Relaxed surfaces of La3Ru (Pnma)

Miller indices refer to the conventional cell with roughly a = 7.5 Å, b = 10.0 Å, c = 6.6 Å. A slab's termination, or an adsorbate's site, needn't be the most stable one. Unless it was free, the lattice is the bulk crystal's, which may come from another functional.

A (001) slab (24 La and 8 Ru atoms), relaxed in r2SCAN with the first 14 atoms held:
32
Lattice="7.2542 0 0 0 10.0348 0 0 0 28.6705" pbc="T T F"
La 6.72 7.526 11.804
La 4.764 0.655 12.091
La 4.764 4.363 12.091
La 1.137 0.655 13.156
La 1.137 4.363 13.156
La 3.093 7.526 13.443
Ru 6.336 2.509 14.004
Ru 0.919 7.526 14.666
La 4.161 2.509 15.227
La 6.118 5.672 15.515
La 6.118 9.38 15.515
La 2.491 5.672 16.579
La 2.491 9.38 16.579
La 0.534 2.509 16.866
Ru 0.377 7.526 8.413
La 5.97 5.78 8.639
La 5.97 9.272 8.639
La 3.661 2.509 8.789
La 2.341 5.723 9.816
La 2.341 9.329 9.816
La 0.178 2.509 10.186
Ru 4.336 7.526 10.818
Ru 2.519 2.509 11.07
Ru 4.735 7.526 17.6
Ru 2.918 2.509 17.852
La 7.077 7.526 18.485
La 4.914 0.706 18.854
La 4.914 4.312 18.854
La 3.593 7.526 19.881
La 1.284 0.763 20.031
La 1.284 4.254 20.031
Ru 6.877 2.509 20.257
